Relaxed structures: Ga2SSe2

In Ga2SSe2, every Ga atom was replaced by Al or In. Each began in the structure of Ga2SSe2, and the atoms and the lattice relaxed within its symmetry.

Ga2SSe2 (Imm2), relaxed in LDA (ABINIT):
{"group": "Imm2", "cell": {"a": 3.772, "b": 11.143, "c": 5.363}, "sites": [["Ga", "4d", 0, 0.1565, 0.0005], ["S", "2a", 0, 0, 0.2513], ["Se", "4d", 0, 0.3471, 0.2136]]}

Ga2SSe2 (Imm2), relaxed in HSE06 (VASP):
{"group": "Imm2", "cell": {"a": 3.841, "b": 11.414, "c": 5.594}, "sites": [["Ga", "4d", 0, 0.1569, 0.9989], ["S", "2a", 0, 0, 0.231], ["Se", "4d", 0, 0.3398, 0.2254]]}

Al2SSe2 (Imm2), relaxed in LDA (ABINIT):
{"group": "Imm2", "cell": {"a": 3.768, "b": 11.189, "c": 5.392}, "sites": [["Al", "4d", 0, 0.1555, 0.9995], ["S", "2a", 0, 0, 0.2423], ["Se", "4d", 0, 0.3426, 0.2191]]}

In2SSe2 (Imm2), relaxed in LDA (ABINIT):
{"group": "Imm2", "cell": {"a": 4.025, "b": 11.854, "c": 5.519}, "sites": [["In", "4d", 0, 0.1561, 0.998], ["S", "2a", 0, 0, 0.7233], ["Se", "4d", 0, 0.3546, 0.8006]]}

In2SSe2 (Imm2), relaxed in HSE06 (VASP):
{"group": "Imm2", "cell": {"a": 4.112, "b": 12.238, "c": 5.85}, "sites": [["In", "4d", 0, 0.1565, 0.9996], ["S", "2a", 0, 0, 0.2467], ["Se", "4d", 0, 0.3438, 0.2168]]}

Al2SSe2 (Imm2), held on the lattice of Ga2SSe2, relaxed in LDA (ABINIT):
{"group": "Imm2", "cell": {"a": 3.772, "b": 11.143, "c": 5.363}, "sites": [["Al", "4d", 0, 0.1555, 0.0007], ["S", "2a", 0, 0, 0.7552], ["Se", "4d", 0, 0.3435, 0.7819]]}

Al2SSe2 (Imm2), held on the lattice of Ga2SSe2, relaxed in HSE06 (VASP):
{"group": "Imm2", "cell": {"a": 3.841, "b": 11.414, "c": 5.592}, "sites": [["Al", "4d", 0, 0.1565, 0.0024], ["S", "2a", 0, 0, 0.7785], ["Se", "4d", 0, 0.3355, 0.7686]]}
